Relaxed structures: Cu5Sn4 with Au on 7 of 15 Cu sites and Pb on 5 of 12 Sn sites

The cell and atoms relaxed within their starting symmetry. The learned potential PET-MAD chose the sites of any additives.

The crystal (Au7Cu8Pb5Sn7), relaxed in r2SCAN:
27
Lattice="7.7948 0.0344 -0.0136 -3.8668 6.587 0.0212 -0.0194 -0.0775 10.7653" pbc="T T T"
Cu 2.567 0.022 0.031
Pb 5.356 0.13 0.024
Sn 1.085 2.317 0.221
Cu 3.718 2.2 1.256
Cu -3.647 6.522 1.285
Cu -0.563 4.327 1.353
Sn 6.356 1.973 2.532
Pb 2.204 4.475 2.48
Cu 4.974 4.335 2.587
Sn 2.609 0.059 2.712
Au 3.776 2.27 3.925
Au -3.843 6.527 3.936
Au -0.383 4.259 3.957
Sn 1.15 2.237 5.207
Pb 1.263 6.544 5.37
Sn 4.963 4.338 5.497
Au -0.21 4.202 6.742
Au 0.122 0.084 6.781
Au 3.548 2.235 6.788
Sn -1.232 6.484 8.053
Pb 6.096 2.018 8.233
Cu 1.13 2.217 8.207
Pb 2.535 4.636 8.24
Cu 0.288 0.068 9.503
Cu 3.431 2.109 9.533
Au -0.252 4.301 9.579
Sn 4.811 4.225 10.633
